Relaxed surfaces of AlBPN (R3m)

Miller indices refer to the conventional cell with roughly a = 3.2 Å, c = 15.4 Å. A slab's termination, or an adsorbate's site, needn't be the most stable one. Unless it was free, the lattice is the bulk crystal's, which may come from another functional.

A (11-20) slab (7 Al, 7 B, 7 N and 7 P atoms), relaxed in r2SCAN+rVV10:
28
Lattice="5.473 0 0 1.8243 5.2945 0 0 0 23.3996" pbc="T T F"
P 5.511 2.49 6.696
N 3.573 4.653 7.116
Al 0.128 0.188 7.208
B 3.8 3.255 7.204
P 2.682 2.343 8.496
B 6.348 3.119 8.481
N 6.359 4.706 8.563
Al 4.561 5.289 8.553
P 5.448 2.354 10.087
B 3.624 3.099 10.117
N 3.635 4.682 10.139
Al 1.816 5.253 10.147
P 2.706 2.343 11.7
B 6.353 3.081 11.7
N 6.362 4.68 11.7
Al 4.544 5.254 11.7
P 5.448 2.354 13.313
B 3.624 3.099 13.283
N 3.635 4.682 13.261
Al 1.816 5.253 13.252
N 6.359 4.706 14.837
Al 4.561 5.289 14.847
P 2.682 2.343 14.904
B 6.348 3.119 14.919
Al 0.128 0.188 16.192
B 3.8 3.255 16.196
N 3.573 4.653 16.283
P 5.511 2.49 16.703

A (01-18) slab (7 Al, 7 B, 7 N and 7 P atoms), relaxed in r2SCAN+rVV10 with the first 12 atoms held:
28
Lattice="3.1599 0 0 0 9.0157 0 0 0 23.9488" pbc="T T F"
N 1.58 3.515 10.249
Al 0 4.588 10.174
P 1.58 8.204 10.498
B 0 0.361 10.561
Al 1.58 2.373 11.781
N 0 1.3 11.856
P 0 5.989 12.105
B 1.58 7.161 12.168
Al 0 0.158 13.388
N 1.58 8.101 13.463
P 1.58 3.774 13.712
B 0 4.946 13.775
P 1.58 3.614 7.086
N 1.58 7.983 7.144
Al 0 8.821 7.237
B 0 4.588 7.612
Al 1.58 6.766 8.519
N 0 5.689 8.597
P 0 1.468 8.87
B 1.58 2.619 8.939
N 0 5.933 15.024
Al 1.58 6.971 15.012
P 0 1.566 15.4
B 1.58 2.759 15.479
Al 0 4.63 16.391
B 0 0.054 16.547
N 1.58 3.823 16.597
P 1.58 8.143 17.073

A (01-12) slab (12 Al, 12 B, 12 N and 12 P atoms), relaxed in r2SCAN+rVV10 with the first 24 atoms held:
48
Lattice="5.6 0 0 0 6.3197 0 0 0 29.4434" pbc="T T F"
Al 3.82 0 11.357
Al 3.82 3.16 11.357
B 1.472 1.58 11.513
B 1.472 4.74 11.513
N 2.985 1.58 12.034
N 2.985 4.74 12.034
P 0.476 0 12.134
P 0.476 3.16 12.134
Al 2.929 1.58 13.945
Al 2.929 4.74 13.945
B 0.581 0 14.1
B 0.581 3.16 14.1
N 2.093 0 14.621
N 2.093 3.16 14.621
P 5.184 1.58 14.722
P 5.184 4.74 14.722
Al 2.037 0 16.532
Al 2.037 3.16 16.532
B 5.289 1.58 16.687
B 5.289 4.74 16.687
N 1.202 1.58 17.209
N 1.202 4.74 17.209
P 4.293 0 17.309
P 4.293 3.16 17.309
P 3.527 0 6.963
Al 4.593 1.435 8.616
Al 4.593 4.885 8.616
B 2.574 0 8.8
B 2.362 3.16 9.176
N 3.825 3.16 9.325
P 1.369 1.538 9.365
P 1.369 4.782 9.365
N 3.902 0 9.629
Al 1.163 1.566 19.114
Al 1.163 4.753 19.114
B 4.45 0 19.315
B 4.413 3.16 19.26
N 0.349 3.16 19.718
N 0.347 0 19.766
P 3.4 1.607 19.936
P 3.4 4.713 19.936
Al 5.545 3.16 21.54
Al 0.543 0 21.777
B 3.839 1.24 21.836
B 3.839 5.08 21.836
N 5.176 1.534 22.194
N 5.176 4.785 22.194
P 2.683 0 22.751

A (10-11) slab (12 Al, 12 B, 12 N and 12 P atoms), relaxed in r2SCAN+rVV10 with the first 20 atoms held:
48
Lattice="5.6 0 0 1.783 6.063 0 0 0 29.0763" pbc="T T F"
B 4.147 0.427 11.329
B 5.038 3.459 11.329
P 4.042 2.105 12.354
P 4.933 5.137 12.354
Al 1.786 2.768 12.759
Al 2.678 5.8 12.759
N 0.951 1.367 13.754
N 1.842 4.399 13.754
B 5.038 1.812 14.026
B 5.93 4.844 14.026
P 4.042 0.458 15.05
P 4.933 3.49 15.05
Al 1.786 1.121 15.455
Al 2.678 4.153 15.455
N 1.842 2.752 16.451
N 2.734 5.783 16.451
B 5.038 0.165 16.723
B 5.93 3.197 16.723
P 4.933 1.843 17.747
P 5.825 4.874 17.747
P 3.379 2.745 6.772
P 4.034 4.966 6.787
Al 1.168 2.984 7.55
Al 2.087 5.94 7.628
N 5.711 1.614 8.341
N 6.551 4.659 8.394
B 4.165 2.12 8.548
B 5.01 5.064 8.579
P 3.154 0.728 9.555
P 4.067 3.737 9.665
Al 0.918 1.38 10.106
Al 1.803 4.407 10.126
N 0.955 3.008 11.059
N 1.844 6.049 11.061
Al 2.68 2.513 18.167
Al 3.565 5.536 18.171
N 1.856 1.111 19.094
N 2.72 4.135 19.131
B 5.966 1.548 19.38
B 6.843 4.559 19.459
P 4.965 0.197 20.439
P 5.755 3.228 20.469
Al 2.814 0.845 20.847
Al 3.495 3.913 20.92
B 0.784 0.467 21.731
B 1.265 2.229 21.725
N 2.63 2.487 21.686
N 3.588 5.589 21.678
